Relaxed crystal structures

LaIr3In2 (P6/mmm), relaxed in r2SCAN:
{"group": "P6/mmm", "cell": {"a": 5.746, "c": 4.21}, "sites": [["La", "1a", 0, 0, 0], ["Ir", "3g", 0.5, 0, 0.5], ["In", "2c", "1/3", "2/3", 0]]}

LaIr3Ga2 (Cmmm), relaxed in r2SCAN:
{"group": "Cmmm", "cell": {"a": 9.4, "b": 5.361, "c": 4.229}, "sites": [["La", "2a", 0, 0, 0], ["Ir", "4g", 0.3094, 0, 0], ["Ir", "2c", 0.5, 0, 0.5], ["Ga", "4f", 0.25, 0.25, 0.5]]}

LaIr3Ga2 (P6/mmm), relaxed in r2SCAN:
{"group": "P6/mmm", "cell": {"a": 9.776, "c": 3.908}, "sites": [["La", "1a", 0, 0, 0], ["La", "2d", "1/3", "2/3", 0.5], ["Ir", "6l", 0.1791, 0.3582, 0], ["Ir", "3f", 0.5, 0, 0], ["Ga", "6k", 0.3227, 0, 0.5]]}
